Relaxed crystal structures

Nb2VO3 (P4/mmm), no spin, relaxed in r2SCAN+U:
{"group": "P4/mmm", "cell": {"a": 4.126, "c": 4.129}, "sites": [["V", "1c", 0.5, 0.5, 0], ["Nb", "2e", 0, 0.5, 0.5], ["O", "2f", 0, 0.5, 0], ["O", "1b", 0, 0, 0.5]]}

Nb4VO5 (P4mm), relaxed in r2SCAN+U:
{"group": "P4mm", "cell": {"a": 4.192, "c": 20.917}, "sites": [["V", "1b", 0.5, 0.5, 0.002], ["V", "2c", 0.5, 0, 0.0953], ["Nb", "1b", 0.5, 0.5, 0.1999], ["Nb", "2c", 0.5, 0, 0.2944], ["Nb", "1b", 0.5, 0.5, 0.3992], ["Nb", "2c", 0.5, 0, 0.4979], ["Nb", "1b", 0.5, 0.5, 0.5999], ["Nb", "2c", 0.5, 0, 0.7006], ["Nb", "1b", 0.5, 0.5, 0.8026], ["Nb", "2c", 0.5, 0, 0.9048], ["O", "2c", 0.5, 0, -0.0012], ["O", "1a", 0, 0, 0.0977], ["O", "2c", 0.5, 0, 0.1957], ["O", "1a", 0, 0, 0.2992], ["O", "2c", 0.5, 0, 0.397], ["O", "1a", 0, 0, 0.4991], ["O", "2c", 0.5, 0, 0.5991], ["O", "1a", 0, 0, 0.7008], ["O", "2c", 0.5, 0, 0.8007], ["O", "1a", 0, 0, 0.9002]]}

Nb3V2O6 (P63/mcm), relaxed in r2SCAN+U:
{"group": "P6_3/mcm", "cell": {"a": 5.036, "c": 11.116}, "sites": [["V", "4d", "1/3", "2/3", 0], ["Nb", "6g", 0.3261, 0, 0.25], ["O", "12k", 0.6526, 0, 0.1252]]}

ZrNb2V2O6 (Cmcm), relaxed in r2SCAN+U:
{"group": "Cmcm", "cell": {"a": 8.902, "b": 5.128, "c": 10.907}, "sites": [["Zr", "4c", 0, 0.3271, 0.25], ["Nb", "8g", 0.164, 0.8347, 0.25], ["V", "8e", 0.3342, 0, 0], ["O", "8f", 0, 0.6593, 0.1254], ["O", "16h", 0.3244, 0.6715, 0.125]]}

Nb6V3O11 (R-3m), relaxed in r2SCAN+U:
{"group": "R-3m", "cell": {"a": 5.986, "c": 23.389}, "sites": [["V", "9d", 0.5, 0, 0.5], ["Nb", "18h", 0.8472, 0.1528, 0.0493], ["O", "9e", 0.5, 0, 0], ["O", "18h", 0.1486, 0.8514, 0.1071], ["O", "6c", 0, 0, 0.2224]]}
